Relaxed structures from a DFT study of the aqueous equilibrium [Pd(OH)2(H2O)4]²⁺ ⇌ [Pd(OH)3(H2O)3]⁺ + H⁺

They can include metastable forms and fragments. Learned potentials proposed many of the starting structures.

A dissolved species (10 H, 6 O and 1 Pd atoms, charge +2, singlet), relaxed in B3LYP-D4 in a continuum of water:
17
pbc="F F F"
Pd -0.001 -0.096 -0.122
O -0.721 -0.163 1.851
O 0.248 1.988 -0.013
O -0.25 -1.998 -0.301
O 0.67 -0.036 -1.924
O 1.859 -0.393 0.587
O -1.885 0.215 -0.76
H -1.493 0.42 1.981
H -0.053 0.127 2.501
H 0.614 2.348 -0.844
H 0.876 2.25 0.687
H -0.697 -2.277 0.52
H 0.534 -0.93 -2.291
H 1.983 -1.343 0.791
H 2.519 -0.181 -0.106
H -1.884 0.709 -1.606
H -2.32 -0.642 -0.951

A dissolved species (10 H, 6 O and 1 Pd atoms, charge +2, singlet), relaxed in B3LYP-D4 in a continuum of water:
17
pbc="F F F"
Pd 0.006 0.199 0.022
O -1.031 1.362 1.301
O -1.775 -0.866 -0.337
O -0.441 1.458 -1.365
O 1.626 1.15 0.426
O 1.027 -0.923 -1.295
O 0.433 -1.079 1.633
H -1.628 1.967 0.813
H 0.889 -1.883 -1.152
H 1.393 -1.134 1.799
H -0.049 1.112 -2.189
H 1.633 1.917 -0.179
H -2.146 -0.63 -1.209
H 1.987 -0.76 -1.188
H -0.417 1.938 1.802
H 0.139 -1.996 1.474
H -1.647 -1.834 -0.355

A dissolved species with 12 outer waters (34 H, 18 O and 1 Pd atoms, charge +2, singlet), relaxed in B3LYP-D4 in a continuum of water:
53
pbc="F F F"
Pd -0.751 0.473 0.139
O -1.952 1.889 0.878
O -2.427 -0.734 -0.066
O -1.099 1.232 -1.615
O 0.805 1.632 0.341
O 0.43 -0.98 -0.63
O -0.477 -0.231 2.08
H -1.908 2.748 0.323
H 0.203 -1.914 -0.295
H 0.489 -0.383 2.324
H -0.746 0.6 -2.275
H 0.72 2.375 -0.302
H -2.46 -1.173 -0.974
H 1.396 -0.794 -0.37
H -1.664 2.157 1.825
H -0.947 -1.102 2.186
H -2.407 -1.464 0.609
O 2.048 -0.526 2.765
H 2.51 -0.535 1.894
H 2.281 -1.358 3.205
O -1.257 2.687 3.235
H -0.273 2.544 3.256
H -1.618 2.116 3.93
O -0.087 -3.424 0.113
H -0.598 -3.886 -0.611
H 0.705 -3.957 0.282
O -1.853 4.081 -0.482
H -1.975 4.854 0.091
H -0.921 4.134 -0.805
O -0.194 -0.853 -3.368
H 0.385 -1.127 -2.633
H 0.297 -1.015 -4.188
O 4.943 -0.214 -1.48
H 4.732 -0.038 -2.411
H 5.606 0.457 -1.25
O 0.757 3.881 -1.311
H 0.872 3.731 -2.263
H 1.402 4.568 -1.08
O 1.403 2.323 2.89
H 1.203 2.137 1.937
H 1.721 1.46 3.211
O -1.672 -4.454 -1.769
H -1.245 -4.866 -2.535
H -2.039 -3.6 -2.102
O -2.497 -1.915 -2.423
H -1.729 -1.544 -2.927
H -3.289 -1.724 -2.95
O -1.864 -2.487 1.878
H -1.233 -3.062 1.378
H -2.366 -3.045 2.49
O 2.761 -0.199 0.152
H 2.332 0.689 0.152
H 3.548 -0.162 -0.447

A dissolved species with 12 outer waters (34 H, 18 O and 1 Pd atoms, charge +2, singlet), relaxed in B3LYP-D4 in a continuum of water:
53
pbc="F F F"
Pd -0.131 0.827 -0.859
O -0.786 2.589 -0.152
O -2.055 0.098 -0.508
O -0.625 1.49 -2.629
O 1.663 1.572 -1.089
O 0.432 -0.913 -1.687
O 0.355 0.197 1.048
H -0.113 3.315 -0.365
H -0.223 -1.633 -1.403
H 1.354 0.175 1.149
H -0.22 0.871 -3.262
H 2.063 1.18 -1.908
H -2.678 0.489 -1.204
H 1.363 -1.204 -1.392
H -0.931 2.583 0.868
H 0.024 -0.727 1.269
H -2.047 -0.897 -0.632
O -1.44 -2.436 -0.752
H -1.876 -3.247 -1.118
H -1.164 -2.607 0.18
O -3.04 0.587 2.122
H -2.841 -0.201 2.673
H -2.737 0.353 1.221
O -3.327 1.319 -2.427
H -2.409 1.475 -2.759
H -3.752 0.75 -3.089
O 3.097 0.38 -3.097
H 2.611 0.113 -3.892
H 3.176 -0.438 -2.564
O 4.737 1.285 2.734
H 4.43 2.093 3.175
H 5.592 1.531 2.344
O -0.497 -2.206 1.765
H 0.208 -2.769 2.121
H -1.157 -2.094 2.494
O 2.973 0.283 0.904
H 2.773 0.953 0.209
H 3.61 0.684 1.546
O -2.39 -1.684 3.652
H -3.093 -2.344 3.769
H -2.065 -1.499 4.549
O 2.857 -1.569 -1.06
H 3.059 -2.5 -0.88
H 3.073 -1.059 -0.24
O -1.318 2.632 2.351
H -1.955 1.865 2.399
H -0.558 2.371 2.895
O -2.64 -4.656 -1.732
H -2.175 -5.049 -2.488
H -3.54 -4.492 -2.058
O 1.126 4.199 -0.914
H 1.58 3.335 -1.076
H 1.627 4.629 -0.204

A dissolved species with 12 outer waters (34 H, 18 O and 1 Pd atoms, charge +2, singlet), relaxed in B3LYP-D4 in a continuum of water:
53
pbc="F F F"
Pd -0.429 0.907 -0.41
O -1.374 2.294 0.678
O -2.235 0.509 -1.34
O -0.079 2.259 -1.761
O 1.266 1.316 0.474
O 0.458 -0.484 -1.569
O -0.854 -0.476 1.077
H -1.016 3.236 0.497
H -0.028 -1.379 -1.54
H -0.048 -1.046 1.275
H 0.482 1.816 -2.421
H 1.512 2.244 0.247
H -2.077 0.342 -2.321
H 1.394 -0.665 -1.218
H -1.235 2.13 1.678
H -1.592 -1.076 0.771
H -2.621 -0.337 -0.967
O 2.74 -0.745 -0.382
H 2.538 0.154 -0.032
H 3.629 -0.718 -0.816
O -5.103 -2.934 0.71
H -4.972 -3.538 1.459
H -5.552 -3.473 0.039
O 1.338 -1.804 1.742
H 1.516 -1.156 2.456
H 1.972 -1.567 1.026
O -1.786 0.1 -3.9
H -2.424 -0.501 -4.317
H -0.928 -0.346 -3.992
O -0.471 4.675 0.261
H -0.606 5.241 1.036
H 0.505 4.538 0.197
O 0.311 -4.135 0.628
H 0.644 -3.403 1.191
H -0.395 -4.552 1.146
O -2.804 -1.768 -0.154
H -2.275 -2.384 -0.707
H -3.629 -2.228 0.143
O -1.022 1.989 3.229
H -1.705 1.421 3.617
H -0.174 1.486 3.325
O 5.179 -0.766 -1.606
H 5.899 -0.425 -1.051
H 5.21 -0.217 -2.406
O 1.375 0.672 3.084
H 1.402 0.966 2.134
H 2.13 1.099 3.517
O -0.689 -2.823 -1.498
H -0.295 -3.365 -0.759
H -0.592 -3.347 -2.307
O 2.154 3.926 0.021
H 2.805 4.248 0.665
H 2.553 4.091 -0.849
